Relaxed crystal structures

CdFeF4 (Cmmm), relaxed in r2SCAN+U:
{"group": "Cmmm", "cell": {"a": 6.911, "b": 6.96, "c": 3.415}, "sites": [["Fe", "2a", 0, 0, 0], ["Cd", "2c", 0.5, 0, 0.5], ["F", "4g", 0.29, 0, 0], ["F", "4j", 0, 0.1843, 0.5]]}

CdFeF4 (C2/c), relaxed in r2SCAN+U:
{"group": "I2/a", "cell": {"a": 5.257, "b": 10.86, "c": 5.315, "beta": 95}, "sites": [["Fe", "4e", 0.25, 0.0982, 0], ["Cd", "4e", 0.25, 0.6337, 0], ["F", "8f", 0.0026, 0.0282, 0.2448], ["F", "8f", 0.5092, 0.2146, 0.1665]]}

CdFeF4 (P2/c), relaxed in r2SCAN+U:
{"group": "P2/a", "cell": {"a": 5.32, "b": 5.379, "c": 5.273, "beta": 95.09}, "sites": [["Fe", "2f", 0.25, 0.2971, 0.5], ["Cd", "2e", 0.25, 0.763, 0], ["F", "4g", 0.4845, 0.4488, 0.2533], ["F", "4g", 0.0797, 0.0644, 0.2424]]}
